Relaxed crystal structures

Ti27CuC26 (Fm-3m), no spin, relaxed in r2SCAN:
{"group": "Fm-3m", "cell": {"a": 13.06}, "sites": [["Cu", "4a", 0, 0, 0], ["Ti", "24e", 0.1811, 0, 0], ["Ti", "32f", 0.1664, 0.1664, 0.1664], ["Ti", "48i", 0.5, 0.167, 0.167], ["Ti", "4b", 0.5, 0.5, 0.5], ["C", "24e", 0.3344, 0, 0], ["C", "32f", 0.3332, 0.3332, 0.3332], ["C", "48h", 0, 0.1668, 0.1668]]}

Hf3ZrC4 (Pm-3m), relaxed in r2SCAN:
{"group": "Pm-3m", "cell": {"a": 4.658}, "sites": [["Zr", "1a", 0, 0, 0], ["Hf", "3c", 0, 0.5, 0.5], ["C", "1b", 0.5, 0.5, 0.5], ["C", "3d", 0.5, 0, 0]]}

HfC (Fm-3m), relaxed in PBEsol:
{"group": "Fm-3m", "cell": {"a": 4.607}, "sites": [["Hf", "4a", 0, 0, 0], ["C", "4b", 0.5, 0.5, 0.5]]}

Hf3ZrC4 (Pm-3m), relaxed in PBEsol:
{"group": "Pm-3m", "cell": {"a": 4.623}, "sites": [["Zr", "1a", 0, 0, 0], ["Hf", "3c", 0, 0.5, 0.5], ["C", "1b", 0.5, 0.5, 0.5], ["C", "3d", 0.5, 0, 0]]}

ScHf3C3N (Pm-3m), relaxed in r2SCAN:
{"group": "Pm-3m", "cell": {"a": 4.609}, "sites": [["Sc", "1a", 0, 0, 0], ["Hf", "3c", 0, 0.5, 0.5], ["N", "1b", 0.5, 0.5, 0.5], ["C", "3d", 0.5, 0, 0]]}

Hf4ZrC5 (I4/m), relaxed in r2SCAN:
{"group": "I4/m", "cell": {"a": 7.36, "c": 4.654}, "sites": [["Zr", "2a", 0, 0, 0], ["Hf", "8h", 0.1998, 0.3997, 0], ["C", "2b", 0, 0, 0.5], ["C", "8h", 0.3018, 0.1007, 0]]}

Hf3ZrC4 (R-3m), relaxed in r2SCAN:
{"group": "R-3m", "cell": {"a": 3.294, "c": 32.277}, "sites": [["Zr", "3a", 0, 0, 0], ["Hf", "3b", 0, 0, 0.5], ["Hf", "6c", 0, 0, 0.2495], ["C", "6c", 0, 0, 0.1253], ["C", "6c", 0, 0, 0.3759]]}

Hf3ZrC4 (Cmmm), relaxed in r2SCAN:
{"group": "Cmmm", "cell": {"a": 9.316, "b": 6.588, "c": 3.294}, "sites": [["Zr", "2a", 0, 0, 0], ["Hf", "2b", 0.5, 0, 0], ["Hf", "4f", 0.25, 0.25, 0.5], ["C", "4g", 0.2512, 0, 0], ["C", "4j", 0, 0.2525, 0.5]]}
